Relaxed structures: TiRu2Si

In TiRu2Si, a fraction x of the Ru atoms was replaced by Os. Every composition used one cell of 16 atoms with 8 of these sites, and the atoms and the lattice relaxed.

TiRu2Si (Fm-3m), relaxed in SCAN (VASP):
{"group": "Fm-3m", "cell": {"a": 5.935}, "sites": [["Ru", "8c", 0.25, 0.25, 0.25], ["Si", "4b", 0, 0, 0.5], ["Ti", "4a", 0, 0, 0]]}

TiRu2Si (Fm-3m), relaxed in MS-PBEl (VASP):
{"group": "Fm-3m", "cell": {"a": 5.967}, "sites": [["Ru", "8c", 0.25, 0.25, 0.25], ["Si", "4b", 0, 0, 0.5], ["Ti", "4a", 0, 0, 0]]}

Ti2OsRu3Si2 (Pn-3m), relaxed in PBEsol (Quantum ESPRESSO):
{"group": "Pn-3m", "origin": 2, "cell": {"a": 5.948}, "sites": [["Os", "2a", 0.25, 0.25, 0.25], ["Ru", "6d", 0.25, 0.25, 0.75], ["Si", "4c", 0, 0, 0.5], ["Ti", "4b", 0, 0, 0]]}

Ti2OsRu3Si2 (Pn-3m), relaxed in MS-PBEl (VASP):
{"group": "Pn-3m", "origin": 2, "cell": {"a": 5.977}, "sites": [["Os", "2a", 0.25, 0.25, 0.25], ["Ru", "6d", 0.25, 0.25, 0.75], ["Si", "4c", 0, 0, 0.5], ["Ti", "4b", 0, 0, 0]]}

TiOsRuSi (F-43m), relaxed in PBEsol (Quantum ESPRESSO):
{"group": "F-43m", "cell": {"a": 5.96}, "sites": [["Os", "4d", 0.25, 0.25, 0.75], ["Ru", "4c", 0.25, 0.25, 0.25], ["Si", "4b", 0, 0, 0.5], ["Ti", "4a", 0, 0, 0]]}

TiOsRuSi (F-43m), relaxed in SCAN (VASP):
{"group": "F-43m", "cell": {"a": 5.954}, "sites": [["Os", "4d", 0.25, 0.25, 0.75], ["Ru", "4c", 0.25, 0.25, 0.25], ["Si", "4b", 0, 0, 0.5], ["Ti", "4a", 0, 0, 0]]}

TiOsRuSi (F-43m), relaxed in MS-PBEl (VASP):
{"group": "F-43m", "cell": {"a": 5.986}, "sites": [["Os", "4d", 0.25, 0.25, 0.75], ["Ru", "4c", 0.25, 0.25, 0.25], ["Si", "4b", 0, 0, 0.5], ["Ti", "4a", 0, 0, 0]]}

Ti2Os3RuSi2 (Pn-3m), relaxed in PBEsol (Quantum ESPRESSO):
{"group": "Pn-3m", "origin": 2, "cell": {"a": 5.972}, "sites": [["Os", "6d", 0.25, 0.25, 0.75], ["Ru", "2a", 0.25, 0.25, 0.25], ["Si", "4b", 0, 0, 0], ["Ti", "4c", 0, 0, 0.5]]}

Ti2Os3RuSi2 (Pn-3m), relaxed in MS-PBEl (VASP):
{"group": "Pn-3m", "origin": 2, "cell": {"a": 5.993}, "sites": [["Os", "6d", 0.25, 0.25, 0.75], ["Ru", "2a", 0.25, 0.25, 0.25], ["Si", "4b", 0, 0, 0], ["Ti", "4c", 0, 0, 0.5]]}

TiOs2Si (Fm-3m), relaxed in r2SCAN (VASP):
{"group": "Fm-3m", "cell": {"a": 6.009}, "sites": [["Os", "8c", 0.25, 0.25, 0.25], ["Si", "4b", 0, 0, 0.5], ["Ti", "4a", 0, 0, 0]]}

TiOs2Si (Fm-3m), relaxed in PBEsol (Quantum ESPRESSO):
{"group": "Fm-3m", "cell": {"a": 5.982}, "sites": [["Os", "8c", 0.25, 0.25, 0.25], ["Si", "4b", 0, 0, 0.5], ["Ti", "4a", 0, 0, 0]]}

TiOs2Si (Fm-3m), relaxed in SCAN (VASP):
{"group": "Fm-3m", "cell": {"a": 5.971}, "sites": [["Os", "8c", 0.25, 0.25, 0.25], ["Si", "4b", 0, 0, 0.5], ["Ti", "4a", 0, 0, 0]]}

TiOs2Si (Fm-3m), relaxed in MS-PBEl (VASP):
{"group": "Fm-3m", "cell": {"a": 6.001}, "sites": [["Os", "8c", 0.25, 0.25, 0.25], ["Si", "4b", 0, 0, 0.5], ["Ti", "4a", 0, 0, 0]]}
